Relaxed crystal structures

K3YCr2O6 (C2/m), relaxed in r2SCAN+U:
{"group": "C2/m", "cell": {"a": 5.505, "b": 9.534, "c": 6.346, "beta": 106.81}, "sites": [["Y", "2a", 0, 0, 0], ["Cr", "4g", 0, 0.3334, 0], ["K", "2d", 0, 0.5, 0.5], ["K", "4h", 0, 0.1676, 0.5], ["O", "4i", 0.6997, 0, 0.1768], ["O", "8j", 0.2387, 0.1796, 0.177]]}

Y3CrO6 (R-3), relaxed in r2SCAN+U:
{"group": "R-3", "cell": {"a": 9.345, "c": 10.663}, "sites": [["Y", "18f", 0.0426, 0.2676, 0.2018], ["Cr", "3a", 0, 0, 0], ["Cr", "3b", 0, 0, 0.5], ["O", "18f", 0.0283, 0.2021, 0.4031], ["O", "18f", 0.1841, 0.1561, 0.1132]]}

La2YCrO6 (P21/c), relaxed in r2SCAN+U:
{"group": "P2_1/n", "cell": {"a": 5.697, "b": 5.832, "c": 8.143, "beta": 89.41}, "sites": [["La", "4e", 0.9868, 0.0462, 0.2497], ["Cr", "2c", 0, 0.5, 0], ["Y", "2b", 0.5, 0, 0], ["O", "4e", 0.1019, 0.4652, 0.2357], ["O", "4e", 0.7173, 0.3078, 0.0531], ["O", "4e", 0.1885, 0.2158, 0.9442]]}

YCrAc2O6 (P21/c), relaxed in r2SCAN+U:
{"group": "P2_1/n", "cell": {"a": 5.836, "b": 5.86, "c": 8.256, "beta": 89.53}, "sites": [["Ac", "4e", 0.9915, 0.0329, 0.2489], ["Cr", "2c", 0, 0.5, 0], ["Y", "2b", 0.5, 0, 0], ["O", "4e", 0.0819, 0.4792, 0.2367], ["O", "4e", 0.7292, 0.2963, 0.0439], ["O", "4e", 0.2011, 0.2263, 0.9552]]}

YCr3Ti4O12 (Im-3), relaxed in r2SCAN+U:
{"group": "Im-3", "cell": {"a": 7.492}, "sites": [["Y", "2a", 0, 0, 0], ["Cr", "6b", 0, 0.5, 0.5], ["Ti", "8c", 0.25, 0.25, 0.25], ["O", "24g", 0, 0.1787, 0.2951]]}

YCr4Ti3O12 (R-3), relaxed in r2SCAN+U:
{"group": "R-3", "cell": {"a": 10.556, "c": 6.458}, "sites": [["Y", "3a", 0, 0, 0], ["Cr", "3b", 0, 0, 0.5], ["Cr", "9e", 0.5, 0, 0], ["Ti", "9d", 0.5, 0, 0.5], ["O", "18f", 0.1598, 0.1378, 0.3137], ["O", "18f", 0.0384, 0.2564, 0.0769]]}

Lu5YCr2O12 (P1), relaxed in r2SCAN+U:
{"group": "P1", "cell": {"a": 6.375, "b": 6.359, "c": 6.361, "alpha": 92.41, "beta": 92.36, "gamma": 92.41}, "sites": [["Y", "1a", 0.2444, 0.4268, 0.9342], ["Lu", "1a", 0.9347, 0.2457, 0.4274], ["Lu", "1a", 0.4285, 0.9363, 0.2462], ["Lu", "1a", 0.7537, 0.5719, 0.0647], ["Lu", "1a", 0.0644, 0.7555, 0.5707], ["Lu", "1a", 0.5737, 0.063, 0.7548], ["Cr", "1a", -0.0013, -0.0014, 0.0001], ["Cr", "1a", 0.5014, 0.5006, 0.4995], ["O", "1a", 0.4329, 0.5828, 0.2001], ["O", "1a", 0.199, 0.4308, 0.5732], ["O", "1a", 0.5805, 0.1983, 0.4295], ["O", "1a", 0.5732, 0.418, 0.8007], ["O", "1a", 0.8026, 0.5708, 0.4203], ["O", "1a", 0.4202, 0.8016, 0.5713], ["O", "1a", 0.3007, 0.0817, 0.9583], ["O", "1a", 0.9546, 0.2983, 0.0894], ["O", "1a", 0.0886, 0.9593, 0.3005], ["O", "1a", 0.6991, 0.9117, 0.041], ["O", "1a", 0.0352, 0.6996, 0.9095], ["O", "1a", 0.9127, 0.0418, 0.6995]]}

Lu5YCr2O12 (P1), relaxed in PBEsol:
{"group": "P1", "cell": {"a": 6.339, "b": 6.324, "c": 6.325, "alpha": 92.58, "beta": 92.53, "gamma": 92.59}, "sites": [["Y", "1a", 0.2444, 0.4268, 0.9342], ["Lu", "1a", 0.9344, 0.2464, 0.4274], ["Lu", "1a", 0.428, 0.9365, 0.2468], ["Lu", "1a", 0.755, 0.5745, 0.0671], ["Lu", "1a", 0.0662, 0.7576, 0.5732], ["Lu", "1a", 0.5757, 0.0654, 0.7567], ["Cr", "1a", -0.0004, 0.0001, 0.0013], ["Cr", "1a", 0.502, 0.5019, 0.5008], ["O", "1a", 0.4337, 0.5832, 0.2015], ["O", "1a", 0.2, 0.4326, 0.5741], ["O", "1a", 0.5805, 0.2, 0.4313], ["O", "1a", 0.5733, 0.42, 0.8017], ["O", "1a", 0.8029, 0.5717, 0.4222], ["O", "1a", 0.4214, 0.8026, 0.5719], ["O", "1a", 0.3009, 0.082, 0.9585], ["O", "1a", 0.9544, 0.2992, 0.0893], ["O", "1a", 0.0882, 0.9599, 0.3011], ["O", "1a", 0.7005, 0.9142, 0.0433], ["O", "1a", 0.0372, 0.7015, 0.912], ["O", "1a", 0.9147, 0.0442, 0.7013]]}

CaYCrO4 (Aem2), relaxed in r2SCAN+U:
{"group": "Aem2", "cell": {"a": 5.508, "b": 5.297, "c": 11.529}, "sites": [["Cr", "4c", 0.25, 0.25, 0], ["Ca", "4c", 0.2333, 0.25, 0.3592], ["Y", "4c", 0.2714, 0.25, 0.6441], ["O", "4a", 0, 0, 0.032], ["O", "4b", 0.5, 0, 0.985], ["O", "4c", 0.3255, 0.25, 0.172], ["O", "4c", 0.1866, 0.25, 0.8272]]}
